Relaxed structures from a DFT study of the gas-phase protolysis SnCl2 + N2H4 → Sn(NH2NH)Cl + HCl

They can include metastable forms and fragments. Learned potentials proposed many of the starting structures.

A free molecule (1 Cl, 3 H, 2 N and 1 Sn atoms, singlet), relaxed in ωB97X-D3(BJ):
7
pbc="F F F"
Sn 0.189 1.039 1.638
Cl -1.927 0.433 2.548
N -0.113 -0.058 -0.009
H -0.934 -0.611 -0.228
N 0.927 -0.071 -0.972
H 1.267 -1.016 -1.117
H 0.591 0.284 -1.862

The reactants' complex (2 Cl, 4 H, 2 N and 1 Sn atoms, singlet), relaxed in ωB97X-D3(BJ):
9
pbc="F F F"
Sn -0.435 -0.799 -1.784
Cl 1.238 0.932 -1.936
Cl 1.019 -2.579 -1.081
N -0.657 1.098 0.77
H -0.161 1.644 0.069
H -0.294 1.365 1.68
N -0.339 -0.268 0.505
H 0.613 -0.534 0.757
H -0.983 -0.86 1.02
